Relaxed structures: Fm-3m SnTe(100) on I4/mmm Ba2SnO4(001)

4 cells of SnTe(100) on 5 of Ba2SnO4(001), with [01-1] along [2-10]; the film is strained by +3.4% and +3.4% in the plane and −0.5% along its normal. The learned potential PET-MAD placed the film on the substrate, for up to three pairs of terminations. DFT then relaxed up to 6 Å on each side of the interface, with the rest of the substrate held and the rest of the film rigid, and the same atoms of each slab alone.

The interface (30 Ba, 60 O, 43 Sn and 28 Te atoms), relaxed in r2SCAN+rVV10:
161
Lattice="4.1438 8.2876 0 -8.2876 4.1438 0 0 0 53.76" pbc="T T F"
O -0.004 0.004 7.107
O -4.148 4.147 7.107
O -0.004 4.147 7.107
O -4.148 8.291 7.107
O -0.004 8.291 7.107
Ba -2.071 2.072 7.205
Ba -6.215 6.216 7.205
Ba -2.071 6.216 7.205
Ba 2.072 6.216 7.205
Ba -2.071 10.36 7.205
Sn -0.004 0.001 9.147
O -4.146 2.074 9.15
O -0.002 2.074 9.15
O -6.219 4.144 9.149
Sn -4.148 4.145 9.147
O -2.075 4.144 9.149
Sn -0.004 4.145 9.147
O 2.069 4.144 9.149
O -4.146 6.217 9.15
O -0.002 6.217 9.15
Sn -4.148 8.289 9.147
O -2.075 8.288 9.149
Sn -0.004 8.289 9.147
O 2.069 8.288 9.149
O -4.146 10.361 9.15
Ba -2.076 2.071 11.092
Ba -6.22 6.215 11.092
Ba -2.076 6.215 11.092
Ba 2.068 6.215 11.092
Ba -2.076 10.359 11.092
O -0.001 0.005 11.216
O -4.145 4.149 11.216
O -0.001 4.149 11.216
O -4.145 8.292 11.216
O -0.001 8.292 11.216
O -2.072 2.072 13.712
O -6.216 6.216 13.712
O -2.072 6.216 13.712
O 2.072 6.216 13.712
O -2.072 10.359 13.712
Ba 0 0 13.837
Ba -4.144 4.144 13.837
Ba 0 4.144 13.837
Ba -4.144 8.288 13.837
Ba 0 8.288 13.837
O -4.144 2.072 15.783
Sn -2.072 2.072 15.783
O 0 2.072 15.783
O -6.216 4.144 15.783
O -2.072 4.144 15.783
O 2.072 4.144 15.783
Sn -6.216 6.216 15.783
O -4.144 6.216 15.783
Sn -2.072 6.216 15.783
O 0 6.216 15.783
Sn 2.072 6.216 15.783
O -2.072 8.288 15.783
O 2.072 8.288 15.783
O -4.144 10.359 15.783
Sn -2.072 10.359 15.783
Ba 0 0 17.729
Ba -4.144 4.144 17.729
Ba 0 4.144 17.729
Ba -4.144 8.288 17.729
Ba 0 8.288 17.729
O -2.072 2.072 17.854
O -6.216 6.216 17.854
O -2.072 6.216 17.854
O 2.072 6.216 17.854
O -2.072 10.359 17.854
O 0.082 4.148 20.349
O -4.151 4.229 20.342
O -0.065 8.274 20.337
O -4.126 12.367 20.346
O -4.147 8.287 20.379
Ba -2.06 2.072 20.478
Ba -6.203 6.219 20.485
Ba -2.074 6.228 20.482
Ba 2.079 6.202 20.48
Ba -2.085 10.358 20.483
O -4.144 2.075 22.329
O -2.065 4.151 22.349
O 2.081 8.283 22.34
O 0.01 2.072 22.37
O -6.215 4.144 22.391
Sn 0.018 4.144 22.411
Sn -4.14 4.154 22.399
O -0.002 6.218 22.387
Sn -0.002 8.295 22.393
Sn -4.14 12.415 22.412
O -4.136 6.254 22.535
O -6.177 8.284 22.539
Sn -4.142 8.289 22.453
O -2.102 8.284 22.52
O -4.138 10.324 22.52
O 0 0.058 24.431
Ba -2.057 2.098 24.376
O -4.138 4.075 24.406
O -0.07 4.159 24.429
Ba -6.329 6.111 24.407
Ba -2.008 6.115 24.395
Ba 2.002 6.332 24.391
O 0.074 8.314 24.401
Ba -1.942 10.375 24.424
O -4.113 8.319 24.75
Sn -4.266 8.014 26.803
Te -1.418 8.5 27.649
Te -3.27 4.43 27.714
Te 0.545 2.35 27.769
Sn -6.837 3.668 27.804
Te 2.933 6.563 27.766
Sn -2.348 1.536 27.939
Sn -0.514 5.53 27.85
Te -6.489 3.434 30.716
Sn -3.542 4.596 30.733
Sn -1.431 8.69 30.703
Te -2.47 1.267 30.823
Sn 0.839 2.512 30.805
Te -0.268 5.493 30.774
Sn 2.707 6.512 30.815
Te -4.506 7.526 30.825
Sn -2.406 1.352 33.996
Te 0.701 2.388 33.996
Sn -6.55 3.424 33.996
Te -3.442 4.46 33.996
Sn -0.334 5.496 33.996
Te 2.773 6.532 33.996
Sn -4.478 7.568 33.996
Te -1.37 8.604 33.996
Te -2.406 1.352 37.148
Sn 0.701 2.388 37.148
Te -6.55 3.424 37.148
Sn -3.442 4.46 37.148
Te -0.334 5.496 37.148
Sn 2.773 6.532 37.148
Te -4.478 7.568 37.148
Sn -1.37 8.604 37.148
Sn -2.406 1.352 40.3
Te 0.701 2.388 40.3
Sn -6.55 3.424 40.3
Te -3.442 4.46 40.3
Sn -0.334 5.496 40.3
Te 2.773 6.532 40.3
Sn -4.478 7.568 40.3
Te -1.37 8.604 40.3
Sn 0.705 2.398 43.633
Sn -3.439 4.47 43.633
Te -0.408 5.342 43.587
Sn 2.776 6.542 43.633
Te -4.552 7.414 43.587
Sn -1.367 8.614 43.633
Te 1.664 9.486 43.587
Te -2.48 11.558 43.587
Sn -2.377 1.448 46.557
Te 0.61 2.198 46.625
Sn -6.52 3.52 46.557
Te -3.534 4.27 46.625
Sn -0.305 5.592 46.557
Te 2.682 6.342 46.625
Sn -4.449 7.664 46.557
Te -1.462 8.414 46.625

The strained slab of Fm-3m SnTe(100) alone (28 Sn and 28 Te atoms), relaxed in r2SCAN+rVV10:
56
Lattice="4.1438 8.2876 0 -8.2876 4.1438 0 0 0 32" pbc="T T F"
Te 0.586 2.28 6.539
Te -3.359 4.418 6.54
Te 2.856 6.489 6.54
Te -1.486 8.495 6.54
Sn -2.317 1.588 6.641
Sn -6.834 3.536 6.641
Sn -0.618 5.607 6.641
Sn -4.389 7.803 6.641
Sn 0.715 2.492 9.535
Sn -3.586 4.511 9.534
Sn 2.63 6.583 9.534
Sn -1.357 8.707 9.536
Te -2.47 1.285 9.595
Te -6.532 3.385 9.594
Te -0.317 5.458 9.594
Te -4.542 7.501 9.595
Sn -2.456 1.401 12.838
Te 0.652 2.437 12.838
Sn -6.6 3.473 12.838
Te -3.492 4.509 12.838
Sn -0.384 5.545 12.838
Te 2.724 6.581 12.838
Sn -4.528 7.617 12.838
Te -1.42 8.653 12.838
Te -2.456 1.401 15.991
Sn 0.652 2.437 15.991
Te -6.6 3.473 15.991
Sn -3.492 4.509 15.991
Te -0.384 5.545 15.991
Sn 2.724 6.581 15.991
Te -4.528 7.617 15.991
Sn -1.42 8.653 15.991
Sn -2.456 1.401 19.143
Te 0.652 2.437 19.143
Sn -6.6 3.473 19.143
Te -3.492 4.509 19.143
Sn -0.384 5.545 19.143
Te 2.724 6.581 19.143
Sn -4.528 7.617 19.143
Te -1.42 8.653 19.143
Te -0.458 5.392 22.43
Te -4.602 7.464 22.43
Te 1.614 9.536 22.43
Te -2.53 11.608 22.43
Sn 0.655 2.448 22.476
Sn -3.489 4.519 22.476
Sn 2.727 6.591 22.476
Sn -1.417 8.663 22.476
Sn -2.426 1.497 25.4
Sn -6.57 3.569 25.4
Sn -0.354 5.641 25.4
Sn -4.498 7.713 25.4
Te 0.56 2.248 25.468
Te -3.584 4.32 25.468
Te 2.632 6.392 25.468
Te -1.512 8.463 25.468
